Relaxed surfaces of MnTi2Cu2Hg2 (I4/mmm)

Miller indices refer to the conventional cell with roughly a = 3.1 Å, c = 23.3 Å. A slab's termination, or an adsorbate's site, needn't be the most stable one. Unless it was free, the lattice is the bulk crystal's, which may come from another functional.

A (001) slab with H added as an adsorbate (16 Cu, 1 H, 16 Hg, 8 Mn and 16 Ti atoms, net moment 0.1 μB), relaxed in r2SCAN with the first 28 atoms held:
57
Lattice="6.1634 0 0 0 6.1634 0 0 0 35.1558" pbc="T T F"
Hg 0 0 6.043
Hg 3.082 0 6.043
Hg 0 3.082 6.043
Hg 3.082 3.082 6.043
Cu 1.541 1.541 7.693
Cu 4.623 1.541 7.693
Cu 1.541 4.623 7.693
Cu 4.623 4.623 7.693
Ti 0 0 9.229
Ti 3.082 0 9.229
Ti 0 3.082 9.229
Ti 3.082 3.082 9.229
Mn 1.541 1.541 10.607
Mn 4.623 1.541 10.607
Mn 1.541 4.623 10.607
Mn 4.623 4.623 10.607
Ti 0 0 11.999
Ti 3.082 0 11.999
Ti 0 3.082 11.999
Ti 3.082 3.082 11.999
Cu 1.541 1.541 13.479
Cu 4.623 1.541 13.479
Cu 1.541 4.623 13.479
Cu 4.623 4.623 13.479
Hg 0 0 15.143
Hg 3.082 0 15.143
Hg 0 3.082 15.143
Hg 3.082 3.082 15.143
Hg 1.506 1.506 17.501
Hg 4.588 1.506 17.502
Hg 1.506 4.588 17.502
Hg 4.588 4.588 17.503
Cu 3.047 3.047 19.164
Cu 6.129 3.047 19.164
Cu 3.047 6.129 19.164
Cu 6.129 6.129 19.164
Ti 1.507 1.507 20.644
Ti 4.589 1.507 20.648
Ti 1.507 4.589 20.648
Ti 4.589 4.589 20.643
Mn 3.05 3.05 22.031
Mn 6.129 3.051 22.031
Mn 3.051 6.129 22.031
Mn 6.129 6.129 22.031
Ti 1.509 1.509 23.433
Ti 4.59 1.509 23.422
Ti 1.509 4.59 23.422
Ti 4.591 4.591 23.408
Cu 0.03 0.03 24.91
Cu 2.988 0.03 24.91
Cu 0.03 2.988 24.91
Cu 2.987 2.987 24.91
Hg 4.59 4.59 26.416
Hg 4.591 1.509 26.503
Hg 1.509 4.591 26.503
Hg 1.509 1.509 26.738
H 1.51 1.51 28.415

A (001) slab with H added as an adsorbate (16 Cu, 1 H, 16 Hg, 8 Mn and 16 Ti atoms, net moment 0.1 μB), relaxed in r2SCAN with the first 28 atoms held:
57
Lattice="6.1634 0 0 0 6.1634 0 0 0 35.1558" pbc="T T F"
Hg 0 0 6.043
Hg 3.082 0 6.043
Hg 0 3.082 6.043
Hg 3.082 3.082 6.043
Cu 1.541 1.541 7.693
Cu 4.623 1.541 7.693
Cu 1.541 4.623 7.693
Cu 4.623 4.623 7.693
Ti 0 0 9.229
Ti 3.082 0 9.229
Ti 0 3.082 9.229
Ti 3.082 3.082 9.229
Mn 1.541 1.541 10.607
Mn 4.623 1.541 10.607
Mn 1.541 4.623 10.607
Mn 4.623 4.623 10.607
Ti 0 0 11.999
Ti 3.082 0 11.999
Ti 0 3.082 11.999
Ti 3.082 3.082 11.999
Cu 1.541 1.541 13.479
Cu 4.623 1.541 13.479
Cu 1.541 4.623 13.479
Cu 4.623 4.623 13.479
Hg 0 0 15.143
Hg 3.082 0 15.143
Hg 0 3.082 15.143
Hg 3.082 3.082 15.143
Hg 0.352 1.539 17.636
Hg 3.434 1.539 17.633
Hg 0.352 4.624 17.636
Hg 3.434 4.624 17.633
Cu 1.907 0 19.299
Cu 4.978 0 19.3
Cu 1.908 3.082 19.29
Cu 4.977 3.082 19.291
Ti 0.373 1.545 20.749
Ti 0.373 4.618 20.749
Ti 3.454 1.544 20.768
Ti 3.454 4.62 20.768
Mn 1.932 0 22.146
Mn 5.006 0 22.146
Mn 1.933 3.082 22.163
Mn 5.006 3.082 22.163
Ti 0.393 1.521 23.518
Ti 3.475 1.548 23.549
Ti 0.393 4.643 23.518
Ti 3.475 4.615 23.549
Cu 1.882 0 25.01
Cu 5.066 0 25.01
Cu 1.814 3.082 25.077
Cu 5.132 3.082 25.077
Hg 3.471 1.564 26.578
Hg 3.471 4.599 26.578
Hg 0.39 1.548 26.807
Hg 0.39 4.615 26.807
H 0.387 0 27.937

A (001) slab (16 Cu, 16 Hg, 8 Mn and 16 Ti atoms), relaxed in r2SCAN with the first 28 atoms held:
56
Lattice="6.1634 0 0 0 6.1634 0 0 0 35.1558" pbc="T T F"
Hg 0 0 6.043
Hg 3.082 0 6.043
Hg 0 3.082 6.043
Hg 3.082 3.082 6.043
Cu 1.541 1.541 7.693
Cu 4.623 1.541 7.693
Cu 1.541 4.623 7.693
Cu 4.623 4.623 7.693
Ti 0 0 9.229
Ti 3.082 0 9.229
Ti 0 3.082 9.229
Ti 3.082 3.082 9.229
Mn 1.541 1.541 10.607
Mn 4.623 1.541 10.607
Mn 1.541 4.623 10.607
Mn 4.623 4.623 10.607
Ti 0 0 11.999
Ti 3.082 0 11.999
Ti 0 3.082 11.999
Ti 3.082 3.082 11.999
Cu 1.541 1.541 13.479
Cu 4.623 1.541 13.479
Cu 1.541 4.623 13.479
Cu 4.623 4.623 13.479
Hg 0 0 15.143
Hg 3.082 0 15.143
Hg 0 3.082 15.143
Hg 3.082 3.082 15.143
Hg 0.256 1.541 17.64
Hg 3.338 1.54 17.639
Hg 0.256 4.623 17.64
Hg 3.338 4.623 17.639
Cu 1.803 0 19.302
Cu 4.882 0 19.302
Cu 1.804 3.082 19.301
Cu 4.881 3.082 19.302
Ti 0.268 1.54 20.768
Ti 3.35 1.541 20.772
Ti 0.268 4.623 20.768
Ti 3.35 4.623 20.772
Mn 1.824 0 22.164
Mn 4.902 0 22.164
Mn 1.823 3.082 22.163
Mn 4.903 3.082 22.163
Ti 0.285 1.542 23.542
Ti 3.367 1.543 23.549
Ti 0.285 4.621 23.542
Ti 3.367 4.62 23.549
Cu 1.817 0 25.08
Cu 4.914 0 25.08
Cu 1.806 3.082 25.081
Cu 4.927 3.082 25.082
Hg 3.364 1.545 26.723
Hg 3.364 4.619 26.723
Hg 0.282 1.534 26.753
Hg 0.282 4.63 26.753
